Relaxed structures: MgRh3In2

In MgRh3In2, every Rh atom was replaced by Cu, Pt or Au. Each began in the structure of MgRh3In2, and the atoms and the lattice relaxed within its symmetry.

MgCu3In2 (P-3m1), unstable to distortion according to a learned potential, relaxed in PBEsol:
{"group": "P-3m1", "cell": {"a": 4.452, "c": 5.547}, "sites": [["Cu", "1b", 0, 0, 0.5], ["Cu", "2d", "1/3", "2/3", 0.1954], ["In", "2d", "1/3", "2/3", 0.6945], ["Mg", "1a", 0, 0, 0]]}

MgPt3In2 (P-3m1), relaxed in PBEsol:
{"group": "P-3m1", "cell": {"a": 4.572, "c": 5.579}, "sites": [["In", "2d", "1/3", "2/3", 0.6811], ["Mg", "1a", 0, 0, 0], ["Pt", "1b", 0, 0, 0.5], ["Pt", "2d", "1/3", "2/3", 0.178]]}

MgAu3In2 (P-3m1), unstable to distortion according to a learned potential, relaxed in PBEsol (doubtful: it relaxed to a cell whose proportions differ from the given one's by over 8%):
{"group": "P-3m1", "cell": {"a": 4.677, "c": 5.99}, "sites": [["Au", "1b", 0, 0, 0.5], ["Au", "2d", "1/3", "2/3", 0.1612], ["In", "2d", "1/3", "2/3", 0.678], ["Mg", "1a", 0, 0, 0]]}

MgAu3In2 (P-3m1), held on the lattice of MgRh3In2, relaxed in r2SCAN:
{"group": "P-3m1", "cell": {"a": 4.481, "c": 5.474}, "sites": [["Au", "1b", 0, 0, 0.5], ["Au", "2d", "1/3", "2/3", 0.1651], ["In", "2d", "1/3", "2/3", 0.6751], ["Mg", "1a", 0, 0, 0]]}

MgAu3In2 (P-3m1), held on the lattice of MgRh3In2, relaxed in PBEsol:
{"group": "P-3m1", "cell": {"a": 4.463, "c": 5.45}, "sites": [["Au", "1b", 0, 0, 0.5], ["Au", "2d", "1/3", "2/3", 0.1656], ["In", "2d", "1/3", "2/3", 0.6752], ["Mg", "1a", 0, 0, 0]]}
